Relaxed point defects in ThSrAl4 (P6/mmm)

Each is one defect in a periodic cell, named by the atoms that it adds and removes. Nearby atoms may have rearranged, and its site needn't be the most stable one. Unless it was free, the lattice is the bulk crystal's, which may come from another functional.

One interstitial H atom (Al12HSr3Th3), relaxed in r2SCAN with the lattice free:
19
Lattice="-6.6662 -3.8488 0.0001 6.6662 -3.8488 0 0.0001 0.0001 9.0171" pbc="T T T"
Al 0.004 -5.1 1.944
Al -2.15 -1.251 1.944
Al 2.26 -1.31 1.944
Al -2.184 -6.403 1.985
Al 0.038 -2.554 1.985
Al -4.406 -2.554 2.075
H -4.406 -2.554 3.851
Sr 2.26 -3.921 4.439
Sr -6.556 -3.795 4.439
Sr -2.257 -3.795 4.439
Al -2.184 -6.403 6.922
Al -4.406 -5.131 6.911
Al 0.028 -5.114 6.911
Al 0.038 -2.554 6.922
Al -2.174 -1.265 6.911
Al -4.406 -2.554 6.953
Th 2.26 -3.851 8.97
Th -6.616 -3.829 8.97
Th -2.197 -3.829 8.97
